Relaxed crystal structures

CdSiN2 (Pna21), relaxed in r2SCAN+D4:
{"group": "Pna2_1", "cell": {"a": 5.36, "b": 6.694, "c": 5.234}, "sites": [["Cd", "4a", 0.075, 0.1241, 0], ["Si", "4a", 0.063, 0.6248, 0.0034], ["N", "4a", 0.0377, 0.5804, 0.3304], ["N", "4a", 0.1239, 0.1695, 0.4269]]}

ZnGeN2 (Pna21), relaxed in r2SCAN+D4:
{"group": "Pna2_1", "cell": {"a": 5.44, "b": 6.416, "c": 5.181}, "sites": [["Zn", "4a", 0.0835, 0.1246, 0], ["Ge", "4a", 0.0768, 0.6255, 0.0008], ["N", "4a", 0.0666, 0.6105, 0.36], ["N", "4a", 0.0975, 0.1399, 0.3924]]}

LaWN3 (R3c), relaxed in r2SCAN+D4:
{"group": "R3c", "cell": {"a": 5.666, "c": 13.861}, "sites": [["La", "6a", 0, 0, 0], ["W", "6a", 0, 0, 0.248], ["N", "18b", 0.0011, 0.4511, 0.0179]]}

LaWN3 (R3m), relaxed in r2SCAN+D4:
{"group": "R3m", "cell": {"a": 5.654, "c": 6.999}, "sites": [["La", "3a", 0, 0, 0], ["W", "3a", 0, 0, 0.5017], ["N", "9b", 0.5025, 0.4975, 0.0432]]}

GaN (P63mc), relaxed in r2SCAN+D4:
{"group": "P6_3mc", "cell": {"a": 3.176, "c": 5.173}, "sites": [["Ga", "2b", "1/3", "2/3", 0], ["N", "2b", "1/3", "2/3", 0.3766]]}
